Relaxed surfaces of Ca2Au3Ga5 (Ibam)

Miller indices refer to the conventional cell with roughly a = 11.4 Å, b = 11.9 Å, c = 6.1 Å. A slab's termination, or an adsorbate's site, needn't be the most stable one. Unless it was free, the lattice is the bulk crystal's, which may come from another functional.

A (120) slab (24 Au, 16 Ca and 40 Ga atoms), relaxed in r2SCAN with the first 40 atoms held:
80
Lattice="6.0523 0 0 0 25.1182 0 0 0 24.1429" pbc="T T F"
Au 3.026 12.534 10.139
Au 3.026 6.27 10.168
Ga 3.026 18.788 10.154
Ga 3.026 25.082 10.181
Ca 0 5.171 10.743
Ca 0 11.451 10.745
Ga 1.513 20.825 10.717
Ga 4.539 20.825 10.717
Au 1.513 2.008 10.757
Au 4.539 2.008 10.757
Ga 1.513 8.31 10.797
Ga 4.539 8.31 10.797
Ga 1.513 14.567 10.757
Ga 4.539 14.567 10.757
Ca 0 17.683 10.768
Ca 0 23.964 10.771
Ga 3.026 4.053 11.332
Au 3.026 22.865 11.346
Ga 3.026 10.347 11.359
Au 3.026 16.601 11.374
Ga 0 1.373 12.784
Ga 0 7.667 12.811
Au 0 13.973 12.797
Au 0 20.238 12.769
Ga 1.513 3.41 13.346
Ga 4.539 3.41 13.346
Ca 3.026 0.269 13.397
Ca 3.026 6.549 13.4
Au 1.513 9.712 13.386
Au 4.539 9.712 13.386
Ca 3.026 12.874 13.372
Ga 1.513 16.013 13.426
Ga 4.539 16.013 13.426
Ca 3.026 19.155 13.375
Ga 1.513 22.271 13.386
Ga 4.539 22.271 13.386
Au 0 5.45 13.975
Ga 0 11.756 13.962
Ga 0 18.05 13.989
Au 0 24.304 14.004
Ga 0 17.323 7.502
Ga 0 11.33 7.56
Au 0 5.09 7.842
Ga 1.71 13.198 7.889
Ga 4.342 13.198 7.889
Au 0 23.852 7.868
Ga 1.697 0.708 8.035
Ga 4.355 0.708 8.035
Ga 1.665 7.069 7.988
Ga 4.387 7.069 7.988
Ca 3.026 3.782 8.21
Ca 3.026 10.073 8.224
Ca 3.026 16.234 8.229
Au 1.495 19.256 8.182
Au 4.557 19.256 8.182
Ca 3.026 22.509 8.278
Ga 0 2.615 8.519
Ga 0 21.382 8.532
Au 0 15.043 8.625
Au 0 9.014 8.679
Au 3.026 2.706 15.464
Au 3.026 21.795 15.518
Ga 3.026 9.105 15.624
Ga 3.026 15.456 15.611
Ca 0 1.647 15.919
Ca 0 7.938 15.933
Ca 0 14.329 15.865
Ca 0 20.604 15.914
Au 1.531 17.582 15.961
Au 4.521 17.582 15.961
Ga 1.329 11.012 16.108
Ga 4.723 11.012 16.108
Ga 1.361 4.651 16.154
Ga 4.691 4.651 16.154
Au 3.026 6.63 16.301
Au 3.026 12.986 16.275
Ga 1.316 23.64 16.254
Ga 4.736 23.64 16.254
Ga 3.026 0.39 16.583
Ga 3.026 19.515 16.64

A (021) slab (30 Au, 20 Ca and 50 Ga atoms), relaxed in r2SCAN:
100
Lattice="11.044 0 0 0 17.0166 0 0 0 23.5924" pbc="T T F"
Ga 5.444 5.371 7.334
Ga 0.078 13.879 7.334
Ga 10.967 1.015 7.445
Ga 6.821 3.173 7.379
Ga 0.04 5.101 7.413
Ga 9.63 7.224 7.359
Ga 5.599 9.523 7.445
Ga 9.745 11.682 7.379
Ga 5.482 13.609 7.413
Ga 6.936 15.732 7.359
Au 7.096 7.389 7.627
Au 9.47 15.898 7.627
Au 5.658 0.901 7.715
Ca 2.901 3.142 7.736
Au 9.377 3.095 7.654
Ca 2.689 7.341 7.723
Au 10.908 9.409 7.715
Au 7.189 11.603 7.654
Ca 2.621 11.65 7.736
Ca 2.833 15.849 7.723
Au 1.57 1.002 9.515
Au 3.952 9.511 9.515
Ga 0.016 3.119 9.637
Au 1.545 5.234 9.649
Ga 4.074 5.276 9.612
Ga 5.506 11.627 9.637
Au 3.977 13.742 9.649
Ga 1.448 13.784 9.612
Ca 8.215 0.996 9.683
Au 5.529 3.147 9.683
Ca 8.254 5.264 9.678
Ga 10.987 7.286 9.652
Ga 5.502 7.392 9.689
Ca 8.351 9.504 9.683
Au 11.037 11.655 9.683
Ca 8.312 13.772 9.678
Ga 5.579 15.794 9.652
Ga 0.02 15.9 9.689
Ga 4.079 0.949 9.762
Ga 1.443 9.457 9.762
Ga 0.027 1.023 11.671
Ga 5.495 9.531 11.671
Ga 7.022 3.142 11.798
Au 9.536 3.148 11.763
Ca 2.756 3.164 11.797
Ga 0.026 5.279 11.796
Au 5.501 5.279 11.796
Ca 2.756 7.394 11.796
Ga 7.022 7.417 11.795
Au 9.536 7.411 11.83
Ca 2.766 11.673 11.797
Au 7.03 11.656 11.763
Ga 9.544 11.65 11.798
Au 0.021 13.788 11.796
Ga 5.496 13.788 11.796
Ca 2.766 15.903 11.796
Au 7.03 15.919 11.83
Ga 9.544 15.925 11.795
Ga 5.495 1.027 11.921
Ga 0.027 9.536 11.921
Ga 1.443 1.102 13.831
Ga 4.079 9.61 13.831
Ca 8.351 1.055 13.909
Ga 5.502 3.167 13.903
Ga 10.987 3.273 13.94
Au 1.545 5.325 13.943
Ca 8.254 5.295 13.914
Au 5.529 7.412 13.91
Ca 8.215 9.563 13.909
Ga 0.02 11.675 13.903
Ga 5.579 11.781 13.94
Au 3.977 13.834 13.943
Ca 8.312 13.803 13.914
Au 11.037 15.92 13.91
Ga 4.074 5.283 13.98
Ga 0.016 7.44 13.955
Ga 1.448 13.791 13.98
Ga 5.506 15.948 13.955
Au 3.952 1.048 14.078
Au 1.57 9.556 14.078
Au 10.908 1.15 15.878
Ca 2.689 3.218 15.869
Ca 2.901 7.417 15.856
Au 9.377 7.464 15.938
Au 5.658 9.658 15.878
Ca 2.833 11.726 15.869
Ca 2.621 15.925 15.856
Au 7.189 15.972 15.938
Au 7.096 3.169 15.965
Au 9.47 11.678 15.965
Ga 5.599 1.036 16.147
Ga 10.967 9.544 16.147
Ga 9.63 3.335 16.234
Ga 0.04 5.458 16.18
Ga 6.821 7.385 16.214
Ga 6.936 11.843 16.234
Ga 5.482 13.966 16.18
Ga 9.745 15.894 16.214
Ga 5.444 5.188 16.258
Ga 0.078 13.696 16.258

A (130) slab (18 Au, 12 Ca and 30 Ga atoms), relaxed in r2SCAN with the first 24 atoms held:
60
Lattice="6.0523 0 0 3.0261 17.6123 0 0 0 26.289" pbc="T T F"
Ga 3.026 5.099 11.173
Ga 4.539 9.388 11.279
Ga 7.565 9.388 11.279
Au 3.026 13.664 11.26
Ca 6.052 12.502 11.698
Ga 3.026 11.319 12.14
Ga 6.052 2.232 12.208
Ga 4.539 15.582 12.174
Ga 7.565 15.582 12.174
Ca 3.026 1.049 12.65
Ga 1.513 4.163 13.069
Ga 4.539 4.163 13.069
Au 3.026 17.5 13.088
Ga 6.052 8.452 13.175
Ca 3.026 7.259 13.59
Au 6.052 6.086 13.995
Au 4.539 10.388 14.049
Au 7.565 10.388 14.049
Au 6.052 14.69 14.102
Ca 3.026 13.517 14.507
Ga 6.052 12.324 14.923
Au 3.026 3.276 15.01
Ga 4.539 16.612 15.029
Ga 7.565 16.612 15.029
Au 6.05 6.612 7.908
Ca 3.026 5.377 8.157
Ga 6.052 4.113 8.373
Ga 1.642 8.559 8.39
Ga 4.407 8.561 8.387
Ga 6.05 12.904 8.562
Ca 3.025 11.514 9.016
Ga 4.334 14.701 9.15
Ga 7.769 14.699 9.152
Au 6.05 10.429 9.29
Ga 3.027 1.255 9.462
Ca 6.052 0.046 9.934
Au 6.052 16.426 10.138
Au 4.548 3.15 10.191
Au 1.506 3.153 10.19
Au 3.026 7.458 10.442
Ca 6.052 6.306 10.881
Ca 6.052 2.168 15.382
Ga 3.026 0.933 15.812
Ga 1.489 5.156 15.968
Ga 4.562 5.159 15.967
Ga 3.028 9.602 16.159
Ca 6.052 8.286 16.419
Au 3.024 7.177 16.726
Ga 4.756 11.329 16.964
Ga 7.352 11.329 16.96
Ga 3.025 15.711 17.108
Ca 6.054 14.57 17.199
Au 3.029 13.201 17.403
Au 1.525 0.113 17.716
Au 4.524 0.112 17.719
Au 6.051 4.237 18
Ca 3.024 2.99 18.173
Ga 6.049 1.833 18.744
Ga 1.7 6.028 18.7
Ga 4.344 6.024 18.701
